Relaxed structures from a DFT study of the aqueous cleavage of the Sn-O bond of Sn(OH)3-OSn(OH)3 (a cluster model of SnO2) by F⁻; 1 further explicit water

They can include metastable forms and fragments. Learned potentials proposed many of the starting structures.

The reactants' complex (1 F, 8 H, 8 O and 2 Sn atoms, charge -1, singlet), relaxed in B3LYP-D4 in a continuum of water:
19
pbc="F F F"
O 2.117 -2.155 -1.497
Sn 0.576 -1.316 -0.45
O -0.114 -3.134 0.073
O 0.06 -0.275 -2.111
O -0.95 -0.435 0.581
Sn -1.635 1.387 0.382
O -1.324 2.005 -1.483
O -0.848 2.627 1.714
O -3.561 1.565 0.839
F 1.698 1.627 2.015
O 1.902 -0.447 0.87
H 2.516 -2.885 -0.999
H -0.904 -3.038 0.629
H 0.703 -0.409 -2.825
H -0.794 1.282 -1.905
H 0.081 2.353 1.886
H -4.126 1.139 0.173
H 2.825 -0.602 0.611
H 1.778 0.712 1.497

The products' complex (1 F, 8 H, 8 O and 2 Sn atoms, charge -1, singlet), relaxed in B3LYP-D4 in a continuum of water:
19
pbc="F F F"
O -1.521 -0.997 0.025
Sn -0.145 -0.524 -1.401
O 1.732 -0.161 -0.701
O -0.746 -0.255 -3.308
O -0.491 1.479 -1.057
Sn 0.264 1.191 2.402
O -0.119 2.758 1.268
O -1.241 -0.074 2.557
O 1.984 0.33 1.965
F 0.497 1.881 4.216
O 0.277 -2.487 -1.843
H -1.655 -1.959 0.051
H 2.305 -0.918 -0.903
H -0.713 -1.098 -3.789
H -0.27 2.376 0.351
H -1.399 -0.455 1.646
H 1.964 0.123 0.988
H -1.362 1.736 -1.398
H 0.639 -2.945 -1.068

An intermediate (1 F, 8 H, 8 O and 2 Sn atoms, charge -1, singlet), relaxed in B3LYP-D4 in a continuum of water:
19
pbc="F F F"
O 2.342 -0.253 2.373
Sn 1.249 0.695 0.989
O 0.087 2.245 1.512
O 2.856 1.746 0.308
O 0.813 -0.194 -0.723
Sn -0.876 -0.797 -1.579
O -2.111 0.553 -2.41
O -2.052 -0.74 0.141
O -1.096 -2.789 -1.695
F 0.105 -0.929 -3.36
O -0.385 -0.431 2.019
H 3.279 -0.02 2.27
H 0.501 3.072 1.218
H 2.682 2.099 -0.579
H -1.833 0.741 -3.32
H -2.681 -0.001 0.117
H -1.637 -3.1 -0.951
H -0.104 -1.305 2.338
H -1.14 -0.593 1.331

An intermediate (1 F, 8 H, 8 O and 2 Sn atoms, charge -1, singlet), relaxed in B3LYP-D4 in a continuum of water:
19
pbc="F F F"
O 0.493 2.682 1.518
Sn 0.786 1.568 -0.123
O 2.214 0.172 -0.215
O -0.659 1.461 -1.53
O -0.534 0.176 0.89
Sn -1.06 -1.791 0.269
O -2.203 -1.89 1.902
O 0.893 -2.233 0.428
O -1.716 -1.096 -1.471
F -1.553 -3.677 -0.279
O 1.903 3.026 -1.006
H 1 3.508 1.453
H 1.849 -0.714 0.013
H -0.384 1.905 -2.348
H -2.599 -2.774 1.979
H 1.101 -3.104 0.052
H -1.409 -0.164 -1.592
H -0.474 0.256 1.856
H 2.354 2.69 -1.796
